Relaxed crystal structures

Cd3Ga2Se6 (R3), relaxed in r2SCAN+rVV10:
{"group": "R3", "cell": {"a": 7.187, "c": 20.002}, "sites": [["Cd", "9b", 0.0056, 0.3042, 0], ["Ga", "3a", 0, 0, 0.1687], ["Ga", "3a", 0, 0, 0.5033], ["Se", "3a", 0, 0, 0.2887], ["Se", "3a", 0, 0, 0.6248], ["Se", "3a", 0, 0, 0.9327], ["Se", "9b", 0.0201, 0.3332, 0.1318]]}

Hg3In2S6 (R3), relaxed in r2SCAN+rVV10:
{"group": "R3", "cell": {"a": 7.04, "c": 19.76}, "sites": [["Hg", "9b", 0.0015, 0.2987, 0], ["In", "3a", 0, 0, 0.1669], ["In", "3a", 0, 0, 0.4985], ["S", "3a", 0, 0, 0.2916], ["S", "3a", 0, 0, 0.6238], ["S", "3a", 0, 0, 0.9342], ["S", "9b", 0.0013, 0.3271, 0.7939]]}

Cd3Ga2S6 (R3), relaxed in r2SCAN+rVV10:
{"group": "R3", "cell": {"a": 6.918, "c": 19.091}, "sites": [["Cd", "9b", 0.0041, 0.3061, 0], ["Ga", "3a", 0, 0, 0.1705], ["Ga", "3a", 0, 0, 0.5048], ["S", "3a", 0, 0, 0.2891], ["S", "3a", 0, 0, 0.6249], ["S", "3a", 0, 0, 0.9349], ["S", "9b", 0.0384, 0.3333, 0.1322]]}

Hg3Ga2Se6 (R3), relaxed in r2SCAN+rVV10:
{"group": "R3", "cell": {"a": 7.174, "c": 20.079}, "sites": [["Hg", "9b", 0.0082, 0.2963, 0], ["Ga", "3a", 0, 0, 0.1668], ["Ga", "3a", 0, 0, 0.5014], ["Se", "3a", 0, 0, 0.2856], ["Se", "3a", 0, 0, 0.6215], ["Se", "3a", 0, 0, 0.9263], ["Se", "9b", 0.0005, 0.3483, 0.7966]]}

Hg3Ga2S6 (R3), relaxed in r2SCAN+rVV10:
{"group": "R3", "cell": {"a": 6.891, "c": 19.213}, "sites": [["Hg", "9b", 0.0064, 0.2977, 0], ["Ga", "3a", 0, 0, 0.168], ["Ga", "3a", 0, 0, 0.5022], ["S", "3a", 0, 0, 0.2851], ["S", "3a", 0, 0, 0.6208], ["S", "3a", 0, 0, 0.9275], ["S", "9b", 0.0301, 0.3331, 0.1302]]}
